Relaxed surfaces of Ca4RhZn (F-43m)

Miller indices refer to the conventional cell with roughly a = 14.1 Å. A slab's termination, or an adsorbate's site, needn't be the most stable one. Unless it was free, the lattice is the bulk crystal's, which may come from another functional.

A (110) slab with Ca10 beyond the crystal's formula (50 Ca, 10 Rh and 10 Zn atoms), relaxed in r2SCAN:
70
Lattice="9.8416 0 0 0 13.9181 0 0 0 28.7282" pbc="T T F"
Ca 2.964 6.951 7.482
Ca 6.878 6.951 7.482
Ca 2.018 2.896 7.596
Ca 7.824 2.896 7.596
Ca 0 9.318 7.581
Ca 4.921 13.911 7.695
Ca 4.921 9.615 9.157
Ca 0 6.211 9.403
Rh 2.137 8.769 9.363
Rh 7.704 8.769 9.363
Ca 2.048 11.793 9.366
Ca 7.794 11.793 9.366
Ca 4.921 4.05 9.454
Ca 0 0.71 9.678
Zn 3.28 1.089 9.873
Zn 6.562 1.089 9.873
Zn 4.921 12.9 10.785
Ca 0 9.147 11.248
Ca 3.041 6.957 11.29
Ca 6.801 6.957 11.29
Ca 1.932 3.529 11.422
Ca 7.909 3.529 11.422
Rh 0 12.079 11.43
Rh 4.921 5.039 12.114
Ca 3.038 10.409 12.379
Ca 6.804 10.409 12.379
Ca 4.921 2.162 12.542
Ca 1.909 13.881 12.511
Ca 7.933 13.881 12.511
Zn 0 6.022 12.934
Rh 2.653 1.973 14.364
Rh 7.188 1.973 14.364
Ca 0 2.742 14.364
Ca 3.044 4.864 14.364
Ca 6.798 4.864 14.364
Ca 4.921 7.734 14.364
Zn 1.382 7.975 14.364
Zn 8.459 7.975 14.364
Ca 0 11.137 14.364
Ca 4.921 13.102 14.364
Zn 0 6.022 15.795
Ca 4.921 2.162 16.187
Ca 1.909 13.881 16.217
Ca 7.933 13.881 16.217
Ca 3.038 10.409 16.349
Ca 6.804 10.409 16.349
Rh 4.921 5.039 16.614
Ca 1.932 3.529 17.306
Ca 7.909 3.529 17.306
Rh 0 12.079 17.298
Ca 3.041 6.957 17.439
Ca 6.801 6.957 17.439
Ca 0 9.147 17.481
Zn 4.921 12.9 17.943
Zn 3.28 1.089 18.855
Zn 6.562 1.089 18.855
Ca 0 0.71 19.05
Ca 4.921 4.05 19.274
Ca 0 6.211 19.326
Rh 2.137 8.769 19.365
Rh 7.704 8.769 19.365
Ca 2.048 11.793 19.363
Ca 7.794 11.793 19.363
Ca 4.921 9.615 19.571
Ca 4.921 13.911 21.033
Ca 2.018 2.896 21.132
Ca 7.824 2.896 21.132
Ca 0 9.318 21.147
Ca 2.964 6.951 21.246
Ca 6.878 6.951 21.246

A (110) slab with Ca10 beyond the crystal's formula (50 Ca, 10 Rh and 10 Zn atoms), relaxed in r2SCAN:
70
Lattice="9.8416 0 0 0 13.9181 0 0 0 29.7824" pbc="T T F"
Ca 0 11.358 7.168
Ca 4.921 7.285 7.539
Ca 2.744 4.302 7.68
Ca 7.097 4.302 7.68
Ca 1.824 0.127 9.253
Ca 8.018 0.127 9.253
Rh 4.921 4.974 9.301
Ca 2.981 10.598 9.35
Ca 6.86 10.598 9.35
Zn 0 5.567 9.526
Rh 0 11.948 9.729
Ca 4.921 1.983 9.764
Ca 2.987 6.864 10.492
Ca 6.855 6.864 10.492
Ca 0 9.145 10.471
Ca 1.846 3.447 10.939
Ca 7.996 3.447 10.939
Zn 4.921 12.886 11.121
Rh 2.221 8.959 12.319
Rh 7.621 8.959 12.319
Ca 4.921 9.678 12.258
Ca 1.862 11.879 12.265
Ca 7.98 11.879 12.265
Zn 3.492 1.044 12.505
Zn 6.349 1.044 12.505
Ca 4.921 4.343 12.508
Ca 0 0.779 12.572
Ca 0 6.349 12.557
Zn 4.921 13.045 13.827
Ca 0 9.285 14.232
Ca 2.983 7.065 14.334
Ca 6.858 7.065 14.334
Rh 0 12.186 14.528
Ca 1.895 3.633 14.589
Ca 7.946 3.633 14.589
Ca 3.025 10.593 15.193
Ca 6.816 10.593 15.193
Rh 4.921 5.227 15.254
Ca 1.938 0.106 15.449
Ca 7.904 0.106 15.449
Ca 4.921 2.326 15.55
Zn 0 6.086 15.956
Ca 4.921 7.738 17.21
Ca 4.921 13.309 17.225
Zn 1.428 8.003 17.278
Zn 8.413 8.003 17.278
Ca 0 11.302 17.275
Rh 2.7 2 17.463
Rh 7.142 2 17.463
Ca 0 2.719 17.524
Ca 3.059 4.92 17.517
Ca 6.783 4.92 17.517
Zn 0 5.927 18.662
Ca 3.075 10.406 18.843
Ca 6.766 10.406 18.843
Ca 4.921 2.186 19.311
Ca 1.934 13.823 19.29
Ca 7.908 13.823 19.29
Ca 0 8.942 20.018
Rh 4.921 4.989 20.053
Zn 4.921 12.526 20.256
Ca 1.94 3.639 20.432
Ca 7.902 3.639 20.432
Ca 3.097 7.086 20.529
Ca 6.745 7.086 20.529
Rh 0 11.933 20.482
Ca 2.177 11.261 22.103
Ca 7.665 11.261 22.103
Ca 0 0.326 22.243
Ca 4.921 4.399 22.615

A (110) slab with Ca10Zn4 beyond the crystal's formula (34 Ca, 6 Rh and 10 Zn atoms), relaxed in r2SCAN:
50
Lattice="9.8416 0 0 0 13.9181 0 0 0 24.8616" pbc="T T F"
Ca 0 10.743 7.414
Ca 2.701 4.783 7.536
Ca 7.14 4.783 7.536
Ca 4.921 7.639 7.618
Zn 1.383 7.837 8.092
Zn 8.459 7.837 8.092
Zn 0 5.914 9.22
Ca 1.864 0.021 9.252
Ca 7.977 0.021 9.252
Rh 4.921 5.034 9.3
Ca 4.921 2.115 9.508
Ca 2.971 10.466 9.512
Ca 6.871 10.466 9.512
Rh 0 12.019 9.937
Ca 3.041 6.93 10.535
Ca 6.801 6.93 10.535
Ca 1.815 3.538 10.638
Ca 8.027 3.538 10.638
Ca 0 9.249 10.658
Zn 4.921 13.018 11.07
Ca 0 0.781 12.431
Zn 3.493 1.127 12.431
Zn 6.349 1.127 12.431
Ca 4.921 4.246 12.431
Ca 0 6.325 12.431
Rh 2.272 8.993 12.431
Rh 7.569 8.993 12.431
Ca 4.921 9.731 12.431
Ca 1.919 11.923 12.431
Ca 7.922 11.923 12.431
Zn 4.921 13.018 13.791
Ca 1.815 3.538 14.224
Ca 8.027 3.538 14.224
Ca 0 9.249 14.204
Ca 3.041 6.93 14.326
Ca 6.801 6.93 14.326
Rh 0 12.019 14.925
Ca 2.971 10.466 15.35
Ca 6.871 10.466 15.35
Ca 4.921 2.115 15.354
Ca 1.864 0.021 15.609
Ca 7.977 0.021 15.609
Rh 4.921 5.034 15.561
Zn 0 5.914 15.642
Zn 1.383 7.837 16.77
Zn 8.459 7.837 16.77
Ca 4.921 7.639 17.244
Ca 2.701 4.783 17.326
Ca 7.14 4.783 17.326
Ca 0 10.743 17.448

A (110) slab with Ca4Zn2 beyond the crystal's formula (44 Ca, 10 Rh and 12 Zn atoms), relaxed in r2SCAN:
66
Lattice="9.8416 0 0 0 13.9181 0 0 0 28.7016" pbc="T T F"
Ca 1.95 0.065 7.5
Ca 7.891 0.065 7.5
Ca 4.921 2.363 7.591
Zn 0 6.216 8.87
Ca 0 2.732 9.189
Ca 0 10.801 9.291
Rh 2.795 1.79 9.388
Rh 7.046 1.79 9.388
Ca 2.885 4.864 9.355
Ca 6.957 4.864 9.355
Ca 4.921 7.899 9.487
Ca 4.921 13.287 9.511
Zn 1.542 7.955 9.892
Zn 8.299 7.955 9.892
Ca 4.921 2.236 11.279
Zn 0 5.595 11.256
Ca 1.829 13.878 11.268
Ca 8.013 13.878 11.268
Rh 4.921 5.162 11.388
Ca 2.913 10.451 11.431
Ca 6.929 10.451 11.431
Rh 0 11.849 11.973
Ca 1.927 3.391 12.371
Ca 7.914 3.391 12.371
Ca 3.032 6.936 12.455
Ca 6.809 6.936 12.455
Ca 0 9.06 12.548
Zn 4.921 12.98 12.93
Ca 0 0.814 14.351
Zn 3.546 1.041 14.351
Zn 6.295 1.041 14.351
Ca 4.921 4.229 14.351
Ca 0 6.07 14.351
Rh 2.286 8.946 14.351
Rh 7.556 8.946 14.351
Ca 4.921 9.751 14.351
Ca 1.835 11.817 14.351
Ca 8.007 11.817 14.351
Zn 4.921 12.98 15.771
Ca 3.032 6.936 16.246
Ca 6.809 6.936 16.246
Ca 0 9.06 16.154
Ca 1.927 3.391 16.331
Ca 7.914 3.391 16.331
Rh 0 11.849 16.728
Rh 4.921 5.162 17.314
Ca 2.913 10.451 17.271
Ca 6.929 10.451 17.271
Ca 4.921 2.236 17.423
Zn 0 5.595 17.446
Ca 1.829 13.878 17.434
Ca 8.013 13.878 17.434
Zn 1.542 7.955 18.809
Zn 8.299 7.955 18.809
Ca 4.921 7.899 19.215
Ca 4.921 13.287 19.191
Rh 2.795 1.79 19.314
Rh 7.046 1.79 19.314
Ca 2.885 4.864 19.347
Ca 6.957 4.864 19.347
Ca 0 10.801 19.411
Ca 0 2.732 19.512
Zn 0 6.216 19.832
Ca 4.921 2.363 21.11
Ca 1.95 0.065 21.202
Ca 7.891 0.065 21.202

A (110) slab with Ca12 beyond the crystal's formula (52 Ca, 10 Rh and 10 Zn atoms), relaxed in r2SCAN:
72
Lattice="9.8416 0 0 0 13.9181 0 0 0 29.7824" pbc="T T F"
Ca 0 11.609 7.171
Ca 4.921 13.227 7.25
Ca 4.921 7.288 7.499
Ca 2.879 4.136 7.628
Ca 6.963 4.136 7.628
Ca 1.841 0.167 9.327
Ca 8.001 0.167 9.327
Rh 4.921 4.988 9.307
Ca 2.962 10.603 9.291
Ca 6.88 10.603 9.291
Zn 0 5.583 9.498
Rh 0 11.982 9.791
Ca 4.921 2.013 9.865
Ca 2.978 6.859 10.457
Ca 6.864 6.859 10.457
Ca 0 9.164 10.471
Ca 1.835 3.483 10.945
Ca 8.007 3.483 10.945
Zn 4.921 12.901 10.969
Ca 4.921 9.668 12.224
Rh 2.212 8.937 12.315
Rh 7.629 8.937 12.315
Ca 1.881 11.866 12.272
Ca 7.96 11.866 12.272
Zn 3.476 1.031 12.515
Zn 6.366 1.031 12.515
Ca 4.921 4.375 12.524
Ca 0 0.765 12.58
Ca 0 6.376 12.557
Zn 4.921 13.007 13.763
Ca 0 9.283 14.244
Ca 2.984 7.051 14.324
Ca 6.858 7.051 14.324
Rh 0 12.182 14.521
Ca 1.884 3.617 14.589
Ca 7.957 3.617 14.589
Ca 3.036 10.576 15.193
Ca 6.805 10.576 15.193
Rh 4.921 5.223 15.261
Ca 1.937 0.091 15.458
Ca 7.905 0.091 15.458
Ca 4.921 2.324 15.539
Zn 0 6.048 16.019
Ca 4.921 7.724 17.203
Ca 4.921 13.335 17.225
Zn 1.445 7.99 17.267
Zn 8.396 7.99 17.267
Ca 0 11.334 17.259
Rh 2.708 1.978 17.467
Rh 7.133 1.978 17.467
Ca 3.04 4.907 17.51
Ca 6.802 4.907 17.51
Ca 0 2.708 17.558
Zn 0 5.942 18.813
Ca 3.086 10.442 18.837
Ca 6.756 10.442 18.837
Ca 4.921 2.205 19.311
Ca 1.943 13.818 19.325
Ca 7.899 13.818 19.325
Ca 0 8.972 19.918
Rh 4.921 5.023 19.991
Zn 4.921 12.542 20.284
Ca 1.959 3.644 20.492
Ca 7.883 3.644 20.492
Ca 3.08 7.126 20.455
Ca 6.761 7.126 20.455
Rh 0 11.947 20.475
Ca 2.042 11.095 22.154
Ca 7.799 11.095 22.154
Ca 0 0.329 22.284
Ca 0 6.268 22.533
Ca 4.921 4.65 22.612

A (110) slab with Ca8 beyond the crystal's formula (40 Ca, 8 Rh and 8 Zn atoms), relaxed in r2SCAN:
56
Lattice="9.8416 0 0 0 13.9181 0 0 0 25.9424" pbc="T T F"
Ca 2.068 13.873 7.679
Ca 7.773 13.873 7.679
Ca 3.062 10.529 7.775
Ca 6.779 10.529 7.775
Ca 1.837 3.417 8.533
Ca 8.004 3.417 8.533
Ca 3.083 6.982 8.5
Ca 6.759 6.982 8.5
Ca 0 9.386 8.637
Rh 0 12.293 8.557
Zn 4.921 12.807 9.384
Rh 2.224 8.854 10.246
Rh 7.618 8.854 10.246
Ca 4.921 3.926 10.349
Ca 0 6.301 10.384
Ca 0 0.774 10.461
Zn 3.502 0.932 10.574
Zn 6.339 0.932 10.574
Ca 4.921 9.704 10.64
Ca 1.865 11.797 10.702
Ca 7.976 11.797 10.702
Zn 4.921 12.95 12.117
Ca 1.928 3.499 12.247
Ca 7.914 3.499 12.247
Ca 3.052 6.951 12.27
Ca 6.79 6.951 12.27
Ca 0 9.072 12.375
Rh 4.921 4.904 12.947
Rh 0 11.863 12.996
Ca 4.921 2.113 13.567
Ca 2.993 10.458 13.695
Ca 6.849 10.458 13.695
Ca 1.869 13.91 13.672
Ca 7.973 13.91 13.672
Zn 0 5.991 13.826
Ca 3.055 4.838 15.241
Ca 6.786 4.838 15.241
Ca 0 2.744 15.302
Zn 1.418 7.891 15.368
Zn 8.423 7.891 15.368
Ca 4.921 7.733 15.482
Ca 0 10.885 15.593
Ca 4.921 13.26 15.558
Rh 2.697 1.895 15.697
Rh 7.145 1.895 15.697
Zn 0 5.848 16.559
Ca 4.921 2.427 17.305
Ca 1.838 0.023 17.442
Ca 8.003 0.023 17.442
Rh 4.921 5.334 17.386
Ca 3.084 10.376 17.409
Ca 6.758 10.376 17.409
Ca 1.858 3.57 18.167
Ca 7.983 3.57 18.167
Ca 2.853 6.914 18.264
Ca 6.989 6.914 18.264

A (110) slab with Ca14 beyond the crystal's formula (38 Ca, 6 Rh and 6 Zn atoms), relaxed in r2SCAN:
50
Lattice="9.8416 0 0 0 13.9181 0 0 0 24.8616" pbc="T T F"
Ca 4.921 12.704 7.261
Ca 2.827 4.886 7.404
Ca 7.014 4.886 7.404
Ca 0 11.746 7.35
Ca 0 2.344 7.554
Ca 4.921 7.898 7.57
Ca 4.921 2.252 9.155
Rh 4.921 5.216 9.168
Zn 0 5.508 9.158
Ca 2.936 10.523 9.525
Ca 6.905 10.523 9.525
Ca 2.039 0.004 9.585
Ca 7.802 0.004 9.585
Rh 0 11.951 9.999
Ca 0 9.087 10.524
Ca 1.881 3.521 10.586
Ca 7.961 3.521 10.586
Ca 3.058 6.897 10.565
Ca 6.784 6.897 10.565
Zn 4.921 12.957 11.012
Ca 0 0.875 12.431
Zn 3.542 1.019 12.431
Zn 6.3 1.019 12.431
Ca 4.921 4.081 12.431
Ca 0 6.259 12.431
Rh 2.215 8.889 12.431
Rh 7.626 8.889 12.431
Ca 4.921 9.746 12.431
Ca 1.779 11.772 12.431
Ca 8.063 11.772 12.431
Zn 4.921 12.957 13.85
Ca 1.881 3.521 14.276
Ca 7.961 3.521 14.276
Ca 3.058 6.897 14.296
Ca 6.784 6.897 14.296
Ca 0 9.087 14.337
Rh 0 11.951 14.862
Ca 2.039 0.004 15.276
Ca 7.802 0.004 15.276
Ca 2.936 10.523 15.336
Ca 6.905 10.523 15.336
Ca 4.921 2.252 15.706
Rh 4.921 5.216 15.694
Zn 0 5.508 15.703
Ca 0 2.344 17.307
Ca 4.921 7.898 17.292
Ca 2.827 4.886 17.458
Ca 7.014 4.886 17.458
Ca 0 11.746 17.511
Ca 4.921 12.704 17.601

A (110) slab with Ca28Rh6 beyond the crystal's formula (44 Ca, 10 Rh and 4 Zn atoms), relaxed in r2SCAN:
58
Lattice="9.8416 0 0 0 13.9181 0 0 0 28.7016" pbc="T T F"
Ca 1.997 0.066 7.329
Ca 7.845 0.066 7.329
Ca 4.921 2.308 7.461
Ca 0 2.365 9.24
Rh 2.828 1.73 9.298
Rh 7.014 1.73 9.298
Ca 2.92 4.678 9.285
Ca 6.921 4.678 9.285
Ca 0 11.257 9.294
Ca 4.921 13.281 9.434
Ca 4.921 7.757 9.485
Ca 4.921 2.262 11.222
Rh 4.921 5.29 11.17
Ca 1.905 13.912 11.325
Ca 7.937 13.912 11.325
Ca 2.963 10.535 11.452
Ca 6.879 10.535 11.452
Rh 0 11.87 11.936
Ca 1.902 3.395 12.427
Ca 7.939 3.395 12.427
Ca 3.081 6.929 12.495
Ca 6.76 6.929 12.495
Ca 0 9.138 12.552
Zn 4.921 12.968 12.95
Ca 0 0.863 14.351
Zn 3.538 1.036 14.351
Zn 6.304 1.036 14.351
Ca 4.921 4.209 14.351
Ca 0 6.162 14.351
Rh 2.248 8.926 14.351
Rh 7.593 8.926 14.351
Ca 4.921 9.757 14.351
Ca 1.828 11.842 14.351
Ca 8.014 11.842 14.351
Zn 4.921 12.968 15.752
Ca 0 9.138 16.15
Ca 3.081 6.929 16.207
Ca 6.76 6.929 16.207
Ca 1.902 3.395 16.275
Ca 7.939 3.395 16.275
Rh 0 11.87 16.765
Ca 2.963 10.535 17.25
Ca 6.879 10.535 17.25
Ca 1.905 13.912 17.377
Ca 7.937 13.912 17.377
Ca 4.921 2.262 17.48
Rh 4.921 5.29 17.532
Ca 4.921 7.757 19.217
Ca 4.921 13.281 19.267
Rh 2.828 1.73 19.404
Rh 7.014 1.73 19.404
Ca 2.92 4.678 19.416
Ca 6.921 4.678 19.416
Ca 0 11.257 19.408
Ca 0 2.365 19.462
Ca 4.921 2.308 21.24
Ca 1.997 0.066 21.372
Ca 7.845 0.066 21.372
